Relaxed structures: amorphous Si68H32 at 2.124 g/cm³

A learned potential made each cell by melting and quenching, and DFT then relaxed it at 0 K.

A cell of the glass, at a fixed density (H42Si89), relaxed in r2SCAN+rVV10:
131
Lattice="12.5724 0 0 0 12.5724 0 0 0 12.5724" pbc="T T T"
Si 3.379 6.907 0.036
Si 9.718 9.672 0.091
Si 10.504 6.182 0.244
Si 3.592 0.354 0.279
Si 9.373 4.208 0.707
Si 6.226 3.494 0.8
Si 11.914 9.289 0.779
Si 4.093 2.582 0.972
Si 12.194 0.129 1.092
Si 0.073 2.415 1.369
Si 2.369 9.905 1.416
Si 1.827 12.152 1.639
Si 1.861 6.203 1.691
Si 7.184 6.93 1.731
H 5.773 7.409 1.88
Si 10.896 7.572 2.013
Si 8.815 8.651 2.039
H 6.669 11.823 2.098
Si 8.11 12.228 2.054
Si 4.555 10.427 2.152
Si 2.181 2.724 2.31
Si 7.846 3.464 2.387
Si 11.112 3.831 2.354
Si 11.571 10.882 2.481
H 5.351 9.314 2.716
Si 1.749 8.252 2.881
H 4.537 11.618 3.049
Si 9.296 10.592 3.242
Si 2.434 4.71 3.377
Si 11.584 5.839 3.41
Si 8.124 1.482 3.51
H 10.48 3.051 3.474
Si 7.712 5.481 3.509
Si 1.923 0.86 3.633
H 4.812 2.907 3.877
H 6.635 8.218 4.126
Si 0.389 9.831 4.08
H 5.775 10.488 4.383
Si 3.412 8.114 4.533
Si 4.317 4.098 4.628
Si 9.695 5.779 4.715
H 1.454 10.712 4.662
Si 0.774 5.326 4.822
Si 12.362 1.012 4.924
Si 3.842 0.493 4.962
Si 6.253 0.996 4.98
H 3.39 9.54 4.989
Si 9.929 1.736 5.057
Si 5.647 7.592 5.057
Si 6.181 5.331 5.232
H 12.102 12.129 5.159
H 3.803 11.609 5.278
Si 6.51 11.308 5.369
Si 8.684 10.698 5.517
H 0.211 4.219 5.642
Si 2.085 6.852 5.981
Si 11.684 9.325 5.985
Si 9.504 3.899 6.115
Si 10.176 7.494 6.218
H 3.443 1.126 6.256
H 0.246 1.519 6.257
H 1.1 7.744 6.601
Si 9.472 0.048 6.682
H 1.985 3.139 6.691
Si 3.388 3.645 6.744
H 3.078 8.89 6.91
Si 8.496 8.838 7.028
H 0.123 8.989 7.022
Si 6.682 2.07 7.087
Si 7.333 4.334 7.093
Si 6.201 8.305 7.191
H 10.801 6.638 7.274
H 1.438 12.199 7.342
Si 5.685 10.542 7.368
H 4.233 10.845 7.413
Si 11.077 11.156 7.359
H 12.412 3.643 7.534
Si 3.29 5.785 7.649
Si 10.973 3.509 7.863
Si 4.676 2.317 8.134
H 10.747 2.066 8.198
Si 2.52 9.257 8.224
H 12.239 11.598 8.171
H 0.317 6.105 8.277
Si 8.113 0.768 8.517
H 1.248 8.551 8.536
Si 2.102 11.49 8.468
Si 5.105 6.845 8.691
Si 9.739 9.891 8.724
H 11.468 7.421 8.877
H 0.425 1.836 8.963
Si 3.756 0.435 9.062
Si 1.485 5.677 9.094
Si 6.596 11.682 9.176
Si 6.742 5.304 9.41
H 9.239 5.667 9.437
H 1.227 4.268 9.507
H 7.013 8.385 9.452
H 5.129 12.373 9.642
Si 10.358 4.724 9.727
H 5.067 9.754 9.68
H 8.922 10.736 9.654
Si 4.044 8.666 9.836
Si 10.989 8.371 9.904
Si 5.441 3.474 10.002
H 11.526 5.535 10.171
Si 0.617 1.691 10.433
Si 1.096 10.99 10.54
H 10.813 12.113 10.592
Si 8.771 1.276 10.838
Si 2.831 1.367 10.919
Si 7.239 8.507 10.919
Si 1.523 6.875 11.107
Si 0.312 8.896 11.196
Si 6.909 10.821 11.346
Si 12.072 12.437 11.316
Si 10.118 3.128 11.393
Si 3.613 3.464 11.429
H 2.6 4.551 11.357
Si 9.371 7.714 11.387
H 2.305 11.284 11.365
Si 6.675 2.119 11.485
H 5.875 0.859 11.642
H 6.153 7.786 11.643
Si 12.419 3.317 11.85
Si 3.605 9.161 12.11
H 4.512 5.996 12.251
Si 8.736 11.881 12.338
Si 7.416 5.431 12.386
Si 0.216 5.565 12.536
Si 4.966 10.996 12.551

A cell of the glass, at a fixed density (H42Si89), relaxed in r2SCAN+rVV10:
131
Lattice="12.5724 0 0 0 12.5724 0 0 0 12.5724" pbc="T T T"
Si 5.166 4.527 0.069
Si 7.508 4.828 0.092
Si 4.024 6.637 0.326
H 6.86 2.327 0.372
Si 5.714 12.106 0.425
Si 9.36 3.411 0.526
Si 11.548 8.327 0.478
Si 0.659 9.906 0.453
Si 7.748 9.131 0.606
Si 2.174 2.164 0.8
Si 11.292 4.709 0.811
Si 12.331 12.014 0.966
H 9.227 12.145 1.158
H 8.394 10.298 1.264
Si 0.015 2.87 1.423
H 2.286 0.874 1.531
Si 4.037 3.217 1.651
H 0.654 12.54 2.033
H 7.793 1.309 2.077
H 4.9 2.063 2.051
Si 7.916 5.888 2.125
Si 10.338 11.918 2.124
H 1.599 6.82 2.204
Si 4.606 7.362 2.403
Si 6.867 7.935 2.405
Si 8.762 2.37 2.495
Si 10.2 5.814 2.55
H 9.372 8.615 2.544
Si 1.54 9.754 2.622
Si 5.332 11.255 2.594
Si 10.752 8.047 2.667
H 10.151 10.588 2.736
Si 3.802 9.474 2.893
H 3.079 0.778 3.298
H 6.006 3.381 3.326
Si 7.35 4.01 3.389
H 0.043 5.44 3.37
Si 1.456 5.919 3.38
H 0.903 8.665 3.408
H 1.202 10.994 3.363
Si 3.018 4.174 3.532
H 8.362 10.474 3.48
Si 10.173 1.027 3.748
Si 12.157 2.339 3.663
Si 6.986 9.95 3.658
H 7.377 0.186 4.031
Si 4.114 0.041 4.069
Si 4.552 5.846 4.162
H 11.325 3.605 4.332
H 5.948 5.348 4.335
H 3.878 9.44 4.399
H 0.183 12.28 4.399
Si 10.286 4.77 4.596
H 11.413 10.394 4.631
H 4.978 1.027 4.754
Si 11.14 8.95 4.794
Si 1.545 2.885 4.931
H 3.357 11.809 5.066
Si 8.336 0.39 5.171
H 9.735 8.756 5.247
H 4.559 3 5.258
Si 8.248 4.228 5.496
H 11.089 5.619 5.48
Si 1.719 6.693 5.595
H 7.116 7.079 5.563
H 5.488 11.604 5.742
Si 6.427 10.445 5.859
Si 0.132 12.314 5.892
Si 4.021 6.839 6.145
H 10.62 2.255 6.19
Si 7.451 2.26 6.368
Si 1.073 4.609 6.442
Si 12.405 7.801 6.389
H 0.243 10.937 6.427
H 11.405 6.698 6.528
Si 8.643 11.044 6.465
Si 5.183 2.891 6.609
H 12.162 4.524 6.591
Si 7.394 6.056 6.636
H 2.203 10.029 6.585
Si 1.613 1.351 6.679
Si 10.999 1.012 6.938
Si 5.06 8.843 6.874
H 9.401 8.362 7.186
Si 5.264 5.195 7.283
H 10.674 10.273 7.372
H 6.269 12.564 7.608
Si 3.18 9.883 7.707
Si 3.614 1.506 7.795
Si 8.52 7.535 8.052
Si 9.24 0.045 8.157
Si 0.038 1.668 8.45
Si 8.175 2.073 8.55
Si 6.565 8.618 8.623
Si 1.569 4.451 8.695
Si 12.482 8.172 8.698
Si 3.683 11.926 8.731
Si 11.231 10.129 8.761
Si 5.934 12.32 9.043
Si 2.082 8.519 9.315
Si 12.558 12.025 9.387
H 7.148 5.024 9.508
Si 4.807 5.48 9.506
Si 2.811 2.724 9.636
Si 12.031 3.856 9.559
Si 2.621 6.255 9.682
Si 9.673 3.305 9.794
Si 11.624 6.297 9.832
Si 7.154 10.512 9.829
Si 6.413 1.777 10.079
Si 9.453 6.961 10.099
Si 5.693 7.412 10.348
Si 10.412 12.371 10.272
Si 9.456 10.313 10.361
Si 2.108 11.88 10.449
Si 8.277 5.048 10.489
Si 4.809 3.444 10.598
H 12.405 3.64 10.997
Si 1.582 1.459 11.21
Si 2.277 9.72 11.32
H 6.771 7.215 11.379
Si 9.636 1.675 11.54
Si 9.543 8.538 11.827
Si 4.34 8.689 11.765
Si 2.039 5.872 11.928
Si 6.123 10.137 11.903
Si 7.279 1.138 12.147
H 2.098 4.38 12.103
Si 12.326 6.37 12.072
Si 11.976 1.347 12.271
H 4.446 0.188 12.517

A cell of the glass, at a fixed density (H42Si89), relaxed in r2SCAN+rVV10:
131
Lattice="12.5724 0 0 0 12.5724 0 0 0 12.5724" pbc="T T T"
Si 8.676 8.724 0.284
Si 5.481 9.676 0.621
Si 11.34 10.59 0.607
Si 6.699 7.675 0.903
Si 0.739 11.79 0.935
H 12.284 7.194 1.084
Si 3.205 9.345 1.06
Si 2.531 5.442 1.235
Si 7.65 2.254 1.256
Si 11.78 5.843 1.476
Si 12.15 1.084 1.655
Si 4.234 3.95 1.718
Si 4.38 0.006 1.928
H 7.728 3.541 2
H 8.551 6.031 2.043
Si 9.959 9.363 2.081
Si 3.504 7.33 2.172
Si 3.224 1.985 2.329
H 0.583 9.065 2.282
Si 2.534 11.206 2.295
H 10.647 8.097 2.442
Si 6.218 11.22 2.356
Si 7.856 0.354 2.524
H 9.864 4.048 2.508
Si 9.829 5.535 2.629
Si 0.851 4.759 2.691
Si 5.757 6.909 2.835
Si 10.212 0.633 2.873
Si 0.936 2.453 2.896
H 10.031 1.984 3.52
Si 5.444 4.708 3.545
H 12.104 7.458 3.679
Si 0.432 8.633 3.704
H 8.484 4.244 4.168
Si 2.434 7.535 4.202
Si 9.129 10.064 4.179
Si 6.807 10.303 4.379
Si 7.244 3.517 4.497
Si 2.059 11.309 4.631
Si 7.515 1.217 4.682
Si 3.836 2.042 4.692
Si 1.74 5.421 4.725
Si 6.267 8.118 4.681
Si 10.572 11.8 4.655
Si 10.17 5.943 4.912
Si 0.346 2.073 5.11
H 9.502 8.909 5.05
Si 12.48 10.463 5.068
H 11.631 1.339 5.229
Si 3.759 4.314 5.171
H 11.102 4.836 5.249
H 10.822 7.216 5.273
H 7.354 7.534 5.514
Si 4.164 8.078 5.604
Si 2.195 0.828 5.691
H 8.939 5.836 5.735
Si 5.539 0.969 5.827
H 0.176 3.328 5.879
H 6.97 3.801 5.941
H 0.826 5.447 5.901
H 9.661 3.352 6.008
Si 9.25 0.506 6.117
H 6.594 5.874 6.146
Si 3.517 10.236 6.114
Si 5.586 11.275 6.141
H 0.127 12.125 6.626
H 4.193 7.092 6.708
H 12.021 8.008 6.993
H 10.224 10.687 6.956
H 9.843 8.067 7.134
Si 12.425 9.431 7.17
Si 9.739 2.576 7.294
H 2.269 7.77 7.313
H 6.329 11.021 7.403
H 1.375 3.944 7.471
Si 4.169 4.572 7.455
Si 6.42 5.332 7.51
H 10.601 5.626 7.558
Si 2.083 9.213 7.648
H 7.214 3.942 7.877
H 5.319 8.94 7.905
Si 0.203 0.063 8.042
Si 2.383 0.837 8.019
H 3.265 5.614 8.001
Si 9.577 11.575 7.976
Si 5.691 1.443 8.129
Si 7.724 2.486 8.408
Si 10.8 4.43 8.442
Si 0.505 4.224 8.636
Si 9.61 7.936 8.595
Si 10.777 0.902 8.716
Si 3.748 2.657 8.734
H 7.15 9.747 8.709
H 4.051 7.089 8.777
H 5.853 0.173 8.894
Si 7.874 6.38 8.986
H 2.016 7.047 9.093
Si 4.694 8.375 9.134
Si 11.904 10.684 9.098
Si 8.535 9.942 9.22
H 0.704 3.102 9.605
Si 0.933 6.26 9.708
Si 2.902 11.921 9.731
Si 2.9 9.634 9.761
Si 11.422 7.397 10.068
H 5.607 10.713 10.111
H 4.207 12.449 10.214
Si 6.39 7.524 10.33
Si 8.056 2.653 10.644
Si 10.532 5.314 10.668
Si 11.746 0.69 10.812
Si 3.178 3.414 10.904
Si 8.254 5.002 10.866
H 7.234 8.58 10.953
Si 12.1 9.414 11.203
Si 1.353 0.028 11.369
Si 8.375 10.623 11.435
Si 6.055 11.109 11.477
Si 1.693 5.085 11.591
H 1.901 7.506 11.711
Si 1.838 8.996 11.712
Si 6.252 2.246 12.018
Si 6.399 5.948 11.976
Si 10.017 12.157 12.03
Si 5.004 4.126 12.138
H 9.528 7.735 12.118
Si 12.082 4.523 12.165
Si 4.849 0.425 12.257
Si 2.759 1.623 12.31
Si 9.378 1.821 12.375
Si 11.569 2.347 12.401

A cell of the glass, at a fixed density (H42Si89), relaxed in r2SCAN+rVV10:
131
Lattice="12.5724 0 0 0 12.5724 0 0 0 12.5724" pbc="T T T"
Si 2.56 8.763 0.125
Si 4.013 2.543 0.265
Si 4.816 8.004 0.313
Si 0.237 8.626 0.332
Si 10.493 10.981 0.294
H 1.063 5.946 0.849
Si 7.909 1.341 0.977
Si 2.049 1.375 0.983
Si 0.112 10.852 1.088
Si 10.943 3.28 1.239
Si 4.859 5.847 1.161
Si 7.017 4.99 1.293
Si 8.512 11.679 1.253
Si 8.86 6.423 1.425
Si 5.69 1.703 1.66
H 2.509 4.278 1.841
Si 4.774 12.182 1.832
Si 10.854 5.414 2.123
H 8.064 9.345 2.103
Si 0.318 2.423 2.153
Si 12.322 7.257 2.204
Si 5.044 8.938 2.434
Si 9.123 2.57 2.494
Si 2.705 9.034 2.465
H 0.915 3.698 2.659
Si 2.781 0.12 2.805
Si 3.277 5.127 2.792
Si 8.766 8.247 2.82
Si 1.365 10.854 3.024
Si 6.109 10.867 3.129
Si 7.472 3.994 3.299
Si 1.823 6.979 3.3
Si 8.312 11.627 3.55
Si 10.95 8.597 3.591
Si 5.889 2.427 3.823
Si 9.733 0.959 4.029
Si 0.291 1.568 4.318
Si 5.25 7.644 4.319
Si 3.865 3.438 4.433
Si 11.089 4.966 4.397
H 4.683 6.257 4.359
H 8.916 10.522 4.354
Si 12.25 10.307 4.497
Si 2.577 1.424 4.685
Si 7.555 7.529 4.685
H 10.704 7.916 4.897
H 3.986 11.78 4.949
Si 7.347 1.004 5.038
H 11.642 6.218 4.973
Si 7.537 5.289 5.212
Si 5.188 10.932 5.195
Si 12.425 3.461 5.526
Si 11.893 12.358 5.461
Si 1.564 7.087 5.613
H 4.07 4.163 5.711
Si 9.478 4.337 5.901
Si 9.139 2.034 6.039
H 6.31 4.986 6.015
H 3.013 7.216 6.009
Si 4.355 8.985 6.016
Si 0.706 9.197 6.269
H 5.061 2.154 6.387
H 0.509 12.046 6.351
H 10.921 7.084 6.532
H 8.632 9.814 6.581
Si 6.493 12.129 6.617
Si 2.79 0.154 6.69
H 11.595 2.961 6.671
Si 1.149 5.033 6.652
Si 7.974 8.49 6.718
Si 2.62 10.303 6.993
Si 10.299 0.319 7.074
H 2.479 4.58 7.094
H 10.134 4.713 7.186
H 9.352 11.746 7.181
Si 4.866 1.017 7.341
H 4.004 3.779 7.382
H 1.706 0.763 7.491
Si 5.857 8.324 7.607
H 5.691 6.853 7.854
H 8.246 3.707 8.021
H 2.622 7.055 7.963
Si 11.066 7.109 8.018
H 10.904 10.221 8.108
Si 11.994 9.205 8.184
Si 8.823 7.171 8.405
Si 12.422 5.309 8.559
H 12.382 1.845 8.724
H 8.188 10.259 8.672
Si 7.063 11.251 8.666
Si 3.957 3.628 8.85
Si 8.225 4.968 8.819
H 0.138 12.02 8.82
Si 11.702 0.537 8.887
H 11.673 4.071 8.901
H 7.066 2.277 8.994
H 1.838 1.02 9.224
Si 5.619 2.085 9.261
H 0.297 9.517 9.347
Si 3.088 9.755 9.292
Si 2.771 7.373 9.413
Si 5.401 9.735 9.353
Si 2.598 2.039 9.952
Si 4.213 5.592 10.03
H 11.016 0.477 10.186
Si 6.489 5.459 10.23
Si 0.87 6.366 10.335
H 10.855 9.286 10.317
H 9.392 11.847 10.254
Si 7.776 7.403 10.507
Si 8.012 12.357 10.456
H 12.417 7.374 10.71
Si 9.546 4.843 10.829
H 11.819 2.439 10.93
H 1.647 2.693 10.892
H 0.389 0.175 11.086
Si 4.504 1.193 11.051
Si 6.338 8.953 11.334
Si 8.404 1.918 11.378
Si 2.851 10.694 11.444
Si 10.555 2.904 11.548
H 10.774 11.902 11.731
Si 7.484 4.059 11.757
Si 10.794 8.896 11.752
Si 9.55 6.943 11.864
Si 3.682 4.727 12.116
Si 7.038 11.008 12.125
Si 4.804 11.735 12.13
Si 1.412 5.141 12.226
Si 1.252 12.235 12.178
H 0.601 3.896 12.319

A cell of the glass, at a fixed density (H42Si90), relaxed in r2SCAN+rVV10:
132
Lattice="12.6185 0 0 0 12.6185 0 0 0 12.6185" pbc="T T T"
H 5.84 5.061 0.098
Si 4.622 9.569 0.33
H 11.284 2.519 0.573
Si 3.812 2.709 0.633
Si 1.48 7.83 0.703
Si 8.796 5.975 0.811
Si 4.422 11.8 0.901
Si 3.114 4.846 1.125
H 2.733 1.884 1.253
Si 12.406 0.493 1.38
Si 0.794 4.454 1.465
Si 8.043 8.066 1.509
Si 6.491 12.572 1.477
Si 10.138 0.435 1.638
H 9.481 1.755 1.697
Si 12.41 6.539 1.659
Si 9.823 9.507 1.724
Si 5.762 2.108 1.837
H 6.766 3.2 1.801
H 0.601 1.613 1.915
Si 3.439 8.314 1.926
Si 0.849 11.147 1.874
H 9.03 5.091 1.991
H 6.967 5.128 2.091
Si 4.209 6.186 2.64
Si 2.912 11.911 2.633
H 0.543 3.639 2.683
Si 11.119 8.036 2.906
Si 9.423 11.401 3.096
H 7.973 1.566 3.164
Si 6.34 5.618 3.332
H 9.496 3.441 3.404
Si 7.098 11.452 3.399
Si 12.528 9.765 3.478
Si 7.466 7.634 3.711
Si 6.013 9.418 3.726
Si 3.564 9.894 3.791
Si 0.979 6.655 3.874
Si 2.9 1.285 4.048
H 12.452 1.09 4.119
Si 5.13 1.929 4.108
Si 8.452 2.627 4.079
Si 2.842 5.453 4.329
Si 1.626 8.803 4.607
Si 2.028 3.326 4.697
H 0.536 3.445 4.747
Si 6.49 3.748 4.741
Si 9.646 7.723 4.704
Si 11.085 11.055 4.679
H 4.433 7.863 4.815
Si 5.824 12.524 5.037
Si 12.519 0.135 5.269
H 6.039 9.618 5.347
H 9.878 4.583 5.522
Si 3.983 6.817 5.795
Si 3.974 11.129 5.75
Si 2.187 12.61 5.843
Si 12.6 6.128 5.928
Si 9.091 1.59 6.032
Si 10.279 5.935 6.016
H 5.304 6.252 6.163
Si 10.172 9.559 6.151
Si 7.47 0.028 6.596
H 6.762 7.708 6.599
Si 0.908 8.152 6.697
H 7.17 5.881 6.846
Si 6.454 9.144 6.787
Si 11.139 0.965 6.894
Si 6.613 4.502 6.915
H 8.787 2.686 6.984
Si 2.572 3.373 6.98
Si 8.267 10.506 7.063
Si 0.532 4.455 7.438
Si 3.007 7.842 7.627
Si 4.419 9.808 7.645
Si 2.191 1.243 7.765
H 7.543 3.764 7.8
Si 11.808 9.176 7.797
H 10.764 12.456 7.803
H 6.779 0.437 7.857
Si 4.552 4.209 7.912
H 0.951 11.627 7.889
H 8.577 7.554 8.033
Si 11.582 2.876 8.097
H 10.299 3.624 8.204
Si 9.581 6.457 8.163
H 0.818 1.208 8.327
H 8.17 2.028 8.688
H 8.957 5.36 8.947
Si 0.186 10.893 8.937
Si 3.564 6.031 8.985
H 6.677 6.135 8.96
Si 11.379 7.461 9.252
Si 8.441 10.495 9.343
Si 3.68 0.628 9.414
H 11.978 2.473 9.481
Si 5.034 2.557 9.501
Si 12.614 5.46 9.48
Si 4.889 11.199 9.476
H 11.88 11.835 9.62
H 9.86 10.84 9.652
Si 7.242 1.748 9.805
Si 6.96 12.054 10.18
Si 6.694 6.726 10.326
Si 2.066 5.001 10.408
H 0.695 0.814 10.467
H 9.865 3.907 10.496
Si 8.023 8.584 10.644
Si 4.472 7.33 10.677
Si 1.696 10.503 10.669
Si 3.834 9.588 10.783
Si 1.96 0.236 10.976
H 10.145 0.382 11.021
Si 3.265 2.919 10.976
Si 11.105 4.58 10.987
Si 10.275 8.176 11.147
H 0.589 2.339 11.684
Si 7.73 2.897 11.71
Si 7.154 5.137 11.999
Si 2.831 6.394 12.063
Si 9.854 12.081 12.168
H 4.131 12.589 12.278
H 2.061 0.503 12.425
H 6.612 2.217 12.435
Si 12.315 3.262 12.413
Si 10.807 6.349 12.424
Si 10.934 10.028 12.357
Si 7.582 11.581 12.351
H 12.46 0.482 12.512
H 8.977 2.592 12.452
Si 6.924 9.35 12.583
Si 0.626 9.863 12.588

A cell of the glass, at a fixed density (H42Si89), relaxed in r2SCAN+rVV10:
131
Lattice="12.5724 0 0 0 12.5724 0 0 0 12.5724" pbc="T T T"
Si 12.139 0.211 0.038
Si 3.963 10.775 0.125
Si 2.772 1.422 0.225
Si 5.967 0.538 0.358
H 6.855 5.724 0.368
H 7.392 0.863 0.635
Si 8.224 2.944 0.62
H 10.936 12.104 0.56
Si 12.084 7.599 0.728
Si 6.037 3.722 0.918
Si 1.518 8.783 0.943
Si 9.546 4.816 1.069
Si 10.978 9.63 1.096
Si 6.149 10.812 1.065
Si 8.74 7.064 1.405
Si 3.453 7.531 1.383
Si 4.598 2.001 1.502
Si 1.208 0.451 1.643
H 9.159 0.146 1.7
H 11.988 10.567 1.655
Si 2.283 10.833 1.757
H 9.735 9.805 1.899
Si 1.565 4.427 2.035
Si 9.166 1.547 2.228
Si 5.176 8.856 2.235
H 9.731 7.585 2.391
H 10.587 1.885 2.528
Si 12.462 6.08 2.477
Si 3.508 5.602 2.673
Si 5.793 5.029 2.814
Si 6.76 7.182 2.792
Si 10.533 4.949 3.126
H 11.744 8.962 3.069
Si 6.538 12.003 3.134
Si 1.377 2.264 3.16
Si 3.607 10.126 3.532
Si 3.631 1.811 3.61
H 10.93 3.68 3.765
Si 0.092 8.01 3.773
Si 7.544 1.469 3.893
H 9.66 5.75 4.026
H 7.296 11.029 3.987
H 10.12 11.72 3.957
Si 4.434 12.206 4.04
H 1.099 12.536 4.141
H 8.421 9.118 4.436
Si 6.38 3.487 4.534
H 12.413 5.277 4.494
Si 1.718 9.397 4.607
H 10.405 2.279 4.728
Si 7.292 8.22 4.811
Si 3.064 5.354 4.914
Si 0.603 11.432 5.02
H 8.135 1.015 5.198
Si 10.91 11.872 5.217
Si 4.17 3.325 5.346
H 9.322 3.854 5.441
H 10.186 8.745 5.416
Si 0.767 2.471 5.463
Si 0.854 4.825 5.485
Si 11.326 7.816 5.635
H 10.845 6.418 5.689
Si 11.19 1.561 5.755
Si 8.023 4.355 5.942
Si 5.287 11.825 6.109
Si 5.853 9.533 6.21
Si 8.001 6.645 6.343
H 6.426 0.151 6.44
H 8.632 10.149 6.513
Si 2.7 2.192 6.868
Si 3.352 6.471 6.938
Si 1.794 9.379 6.902
H 9.282 7.088 6.956
Si 9.731 11.004 7.043
H 10.309 5.165 7.244
Si 1.464 11.622 7.178
Si 3.493 0.083 7.326
H 7.822 3.697 7.269
Si 3.92 8.702 7.268
Si 1.058 6.148 7.4
Si 12.489 8.244 7.585
Si 10.317 1.982 7.858
H 5.528 2.284 7.939
H 7.461 0.531 8.089
Si 6.831 6.875 8.295
Si 8.86 0.156 8.427
Si 10.63 4.253 8.374
Si 4.89 5.622 8.393
Si 6.73 9.19 8.379
Si 11.197 10.013 8.57
Si 1.502 2.594 8.911
Si 5.555 3.431 8.883
Si 0.348 4.589 8.899
H 9.697 7.786 8.931
H 8.003 9.805 8.865
Si 0.058 11.8 8.993
Si 12.063 1.437 9.219
H 7.847 6.266 9.197
Si 4.683 9.812 9.184
H 6.935 3.557 9.428
Si 4.374 12.158 9.355
H 5.733 0.182 9.503
H 10.464 9.76 9.84
H 8.412 2.44 10.052
Si 3.527 5.839 10.286
Si 10.068 7.381 10.316
Si 9.921 5.074 10.399
Si 1.19 5.926 10.593
Si 4.177 3.662 10.724
H 6.655 5.602 10.685
Si 8.863 12.092 10.748
H 8.54 4.67 10.799
H 6.414 10.185 10.833
Si 12.303 7.667 10.96
H 10.269 11.677 10.992
Si 3.696 9.118 11.094
Si 0.941 11.535 11.1
Si 2.105 2.822 11.174
Si 1.377 9.287 11.236
Si 8.907 1.777 11.29
Si 3.128 12.354 11.274
Si 11.235 1.987 11.384
H 5.763 1.007 11.514
Si 6.654 6.628 11.753
Si 7.558 10.354 11.781
Si 4.419 7.137 11.918
Si 8.454 8.147 11.885
H 5.24 3.93 12.006
Si 11.256 4.206 12.111
Si 0.988 4.477 12.343
H 10.635 10.055 12.275
